Relaxed structures from a DFT study of the reaction Ga(CH3)3(g) → Ga(CH3)2* + CH3* (dissociative adsorption; Ga(CH3)2 goes to the N atom and CH3 to the Ga atom) at two bonded surface atoms (bare Ga and bare N) on clean GaN(10-10), strained by −3.0% in its plane

They can include metastable forms and reference structures, such as a clean host or a free molecule. Learned potentials proposed many of the starting structures, and made any amorphous part.

A slab (C3Ga49H25N48), relaxed in r2SCAN+rVV10 with the first 48 atoms held:
125
Lattice="12.3264 0 0 0 10.0378 0 0 0 25" pbc="T T F"
H 0 4.526 6
H 3.082 4.526 6
H 6.163 4.526 6
H 9.245 4.526 6
H 0 9.545 6
H 3.082 9.545 6
H 6.163 9.545 6
H 9.245 9.545 6
H 0 2.208 6.532
H 3.082 2.208 6.532
H 6.163 2.208 6.532
H 9.245 2.208 6.532
H 0 7.226 6.532
H 3.082 7.226 6.532
H 6.163 7.226 6.532
H 9.245 7.226 6.532
Ga 0 0 7.491
Ga 3.082 0 7.491
Ga 6.163 0 7.491
Ga 9.245 0 7.491
N 0 1.891 7.491
N 3.082 1.891 7.491
N 6.163 1.891 7.491
N 9.245 1.891 7.491
Ga 0 5.019 7.491
Ga 3.082 5.019 7.491
Ga 6.163 5.019 7.491
Ga 9.245 5.019 7.491
N 0 6.91 7.491
N 3.082 6.91 7.491
N 6.163 6.91 7.491
N 9.245 6.91 7.491
Ga 1.541 2.509 8.427
Ga 4.622 2.509 8.427
Ga 7.704 2.509 8.427
Ga 10.786 2.509 8.427
N 1.541 4.4 8.427
N 4.622 4.4 8.427
N 7.704 4.4 8.427
N 10.786 4.4 8.427
Ga 1.541 7.528 8.427
Ga 4.622 7.528 8.427
Ga 7.704 7.528 8.427
Ga 10.786 7.528 8.427
N 1.541 9.419 8.427
N 4.622 9.419 8.427
N 7.704 9.419 8.427
N 10.786 9.419 8.427
N 1.54 1.875 10.245
N 4.622 1.873 10.239
N 7.705 1.875 10.245
N 10.786 1.871 10.241
N 1.542 6.894 10.245
N 4.622 6.9 10.239
N 7.702 6.894 10.245
Ga 1.538 4.97 10.279
Ga 4.622 4.979 10.269
Ga 7.707 4.97 10.279
Ga 10.786 4.972 10.283
N 10.786 6.897 10.256
Ga 1.538 9.984 10.281
Ga 4.622 9.985 10.277
Ga 7.707 9.984 10.281
Ga 10.786 9.979 10.283
Ga 3.085 2.481 11.183
Ga 6.16 2.481 11.183
Ga 9.248 2.491 11.186
Ga 12.323 2.491 11.186
Ga 0.008 7.503 11.21
Ga 3.083 7.52 11.194
Ga 6.162 7.52 11.194
Ga 9.237 7.503 11.21
N 0.001 4.398 11.264
N 3.091 4.388 11.253
N 6.154 4.388 11.253
N 9.244 4.398 11.264
N 0 9.41 11.259
N 3.082 9.426 11.256
N 6.163 9.426 11.256
N 9.244 9.409 11.259
N 3.084 6.887 13.039
N 6.16 6.887 13.039
N 9.249 1.845 13.054
N 12.322 1.845 13.054
N 3.101 1.865 13.068
N 6.144 1.865 13.068
Ga 3.055 4.987 13.125
Ga 6.19 4.987 13.125
N 0.018 6.877 13.097
N 9.226 6.877 13.097
Ga 9.247 4.967 13.188
Ga 12.325 4.967 13.188
Ga 0.005 9.97 13.177
Ga 3.09 9.977 13.178
Ga 6.154 9.977 13.178
Ga 9.24 9.97 13.177
Ga 1.536 2.607 13.784
Ga 4.622 2.632 13.825
Ga 7.709 2.607 13.784
Ga 10.786 2.621 13.794
Ga 10.785 7.645 13.811
Ga 1.567 7.641 13.88
Ga 4.622 7.625 13.855
Ga 7.677 7.641 13.881
N 1.553 4.385 14.061
N 7.692 4.384 14.061
N 10.786 4.4 14.094
N 4.623 4.455 14.103
N 1.546 9.442 14.085
N 4.622 9.423 14.091
N 7.699 9.442 14.085
N 10.786 9.427 14.083
H 2.139 6.078 15.584
H 7.108 6.078 15.583
H 3.096 7.614 15.895
H 6.151 7.613 15.895
Ga 4.623 5.357 15.966
C 2.971 6.549 16.13
C 6.277 6.548 16.13
H 3.736 3.149 16.901
H 5.513 3.152 16.904
C 4.623 3.756 17.113
H 2.691 6.532 17.189
H 6.558 6.53 17.189
H 4.621 3.971 18.184

A slab (C3Ga49H25N48), relaxed in r2SCAN+rVV10 with the first 48 atoms held:
125
Lattice="12.3264 0 0 0 10.0378 0 0 0 25" pbc="T T F"
H 0 4.526 6
H 3.082 4.526 6
H 6.163 4.526 6
H 9.245 4.526 6
H 0 9.545 6
H 3.082 9.545 6
H 6.163 9.545 6
H 9.245 9.545 6
H 0 2.208 6.532
H 3.082 2.208 6.532
H 6.163 2.208 6.532
H 9.245 2.208 6.532
H 0 7.226 6.532
H 3.082 7.226 6.532
H 6.163 7.226 6.532
H 9.245 7.226 6.532
Ga 0 0 7.491
Ga 3.082 0 7.491
Ga 6.163 0 7.491
Ga 9.245 0 7.491
N 0 1.891 7.491
N 3.082 1.891 7.491
N 6.163 1.891 7.491
N 9.245 1.891 7.491
Ga 0 5.019 7.491
Ga 3.082 5.019 7.491
Ga 6.163 5.019 7.491
Ga 9.245 5.019 7.491
N 0 6.91 7.491
N 3.082 6.91 7.491
N 6.163 6.91 7.491
N 9.245 6.91 7.491
Ga 1.541 2.509 8.427
Ga 4.622 2.509 8.427
Ga 7.704 2.509 8.427
Ga 10.786 2.509 8.427
N 1.541 4.4 8.427
N 4.622 4.4 8.427
N 7.704 4.4 8.427
N 10.786 4.4 8.427
Ga 1.541 7.528 8.427
Ga 4.622 7.528 8.427
Ga 7.704 7.528 8.427
Ga 10.786 7.528 8.427
N 1.541 9.419 8.427
N 4.622 9.419 8.427
N 7.704 9.419 8.427
N 10.786 9.419 8.427
N 1.55 1.883 10.247
N 4.623 1.872 10.236
N 10.785 1.876 10.244
N 1.538 6.889 10.238
N 4.624 6.895 10.241
N 7.704 6.889 10.244
N 10.787 6.892 10.245
N 7.691 1.882 10.252
Ga 1.541 4.962 10.281
Ga 4.621 4.971 10.267
Ga 7.705 4.961 10.28
Ga 10.788 4.966 10.285
Ga 1.54 9.995 10.278
Ga 4.622 9.988 10.278
Ga 7.704 9.994 10.28
Ga 10.786 9.986 10.282
Ga 0.005 2.49 11.187
Ga 3.104 2.477 11.218
Ga 6.136 2.471 11.229
Ga 9.239 2.489 11.187
N 6.152 4.386 11.249
Ga 0.003 7.509 11.191
Ga 3.076 7.516 11.174
Ga 6.165 7.519 11.181
Ga 9.245 7.51 11.187
N 0.003 4.398 11.27
N 3.093 4.39 11.252
N 9.244 4.397 11.266
N 0.001 9.415 11.261
N 3.079 9.42 11.253
N 6.166 9.421 11.26
N 9.244 9.416 11.261
N 3.073 6.858 13.03
N -0.001 1.859 13.063
N 3.122 1.895 13.065
N 6.117 1.891 13.094
N 9.243 1.859 13.065
Ga 3.075 4.946 13.125
Ga 6.179 4.936 13.113
N 0.008 6.877 13.072
N 6.163 6.854 13.058
N 9.245 6.877 13.065
Ga 0.01 4.966 13.193
Ga 9.246 4.968 13.187
Ga 0.004 9.988 13.181
Ga 3.084 10.022 13.165
Ga 6.16 10.017 13.178
Ga 9.245 9.987 13.181
Ga 4.609 7.656 13.738
Ga 1.56 2.616 13.78
Ga 7.686 2.62 13.785
Ga 10.786 2.635 13.794
Ga 1.557 7.661 13.793
Ga 7.697 7.657 13.783
Ga 10.789 7.654 13.795
N 4.621 9.415 14.048
N 1.562 4.4 14.091
N 4.629 4.413 14.101
N 7.693 4.408 14.083
N 10.789 4.414 14.096
N 1.551 9.441 14.083
N 7.699 9.433 14.083
N 10.787 9.432 14.088
Ga 4.609 2.45 14.207
Ga 4.711 5.109 15.865
H 2.384 6.136 15.882
H 3.903 0.904 16.092
C 4.41 1.869 16.074
H 3.551 7.485 16.088
C 3.328 6.443 16.345
H 5.369 1.751 16.581
H 3.814 2.582 16.657
H 6.819 3.923 16.701
C 6.115 4.635 17.122
H 6.664 5.542 17.39
H 3.206 6.43 17.431
H 5.676 4.233 18.037
